Relaxed structures: R3m MoS2(0001) on C2/c Ta2O5(100)

6 cells of MoS2(0001) on 2 of Ta2O5(100), with [10-10] along [001]; the film is strained by +1.5% and +0.1% in the plane and +0.0% along its normal. The learned potential PET-MAD placed the film on the substrate, for up to three pairs of terminations. DFT then relaxed up to 6 Å on each side of the interface, with the rest of the substrate held and the rest of the film rigid, and the same atoms of each slab alone.

The strained slab of R3m MoS2(0001) alone (24 Mo and 48 S atoms), relaxed in r2SCAN+rVV10:
72
Lattice="0 5.5109 0 -9.6756 0 0 0 0 35.84" pbc="T T F"
S -8.905 1.463 7.14
S -5.68 1.464 7.14
S -2.455 1.464 7.139
S -7.292 4.219 7.14
S -4.067 4.22 7.139
S -0.842 4.219 7.14
Mo -7.293 0.548 8.688
Mo -4.068 0.549 8.688
Mo -0.843 0.549 8.688
Mo -8.905 3.304 8.688
Mo -5.68 3.304 8.688
Mo -2.455 3.304 8.688
S -8.905 1.464 10.236
S -5.68 1.465 10.236
S -2.455 1.465 10.236
S -7.293 4.22 10.236
S -4.067 4.22 10.236
S -0.842 4.22 10.235
S -7.293 2.382 13.273
S -4.068 2.382 13.273
S -0.843 2.382 13.273
S -8.906 5.138 13.273
S -5.681 5.138 13.273
S -2.455 5.138 13.273
Mo -8.906 1.469 14.823
Mo -5.681 1.469 14.823
Mo -2.455 1.469 14.823
Mo -7.293 4.224 14.823
Mo -4.068 4.224 14.823
Mo -0.843 4.224 14.823
S -7.293 2.383 16.371
S -4.068 2.383 16.371
S -0.843 2.383 16.371
S -8.906 5.138 16.371
S -5.681 5.138 16.371
S -2.456 5.138 16.371
S -7.293 0.545 19.476
S -4.068 0.545 19.476
S -0.843 0.545 19.476
S -8.906 3.301 19.476
S -5.681 3.301 19.476
S -2.455 3.301 19.476
Mo -7.293 2.387 21.025
Mo -4.068 2.387 21.025
Mo -0.843 2.387 21.025
Mo -8.906 5.143 21.025
Mo -5.681 5.143 21.025
Mo -2.455 5.143 21.025
S -7.293 0.546 22.574
S -4.068 0.546 22.574
S -0.843 0.546 22.574
S -8.906 3.301 22.574
S -5.681 3.301 22.574
S -2.456 3.301 22.574
S -8.907 1.464 25.605
S -5.681 1.464 25.605
S -2.456 1.464 25.605
S -7.294 4.22 25.605
S -4.069 4.22 25.605
S -0.844 4.22 25.605
Mo -7.295 0.548 27.153
Mo -4.069 0.548 27.153
Mo -0.844 0.548 27.153
Mo -8.907 3.304 27.153
Mo -5.682 3.304 27.153
Mo -2.457 3.304 27.153
S -8.907 1.464 28.701
S -5.682 1.464 28.701
S -2.457 1.464 28.701
S -7.294 4.219 28.701
S -4.069 4.219 28.701
S -0.844 4.219 28.701
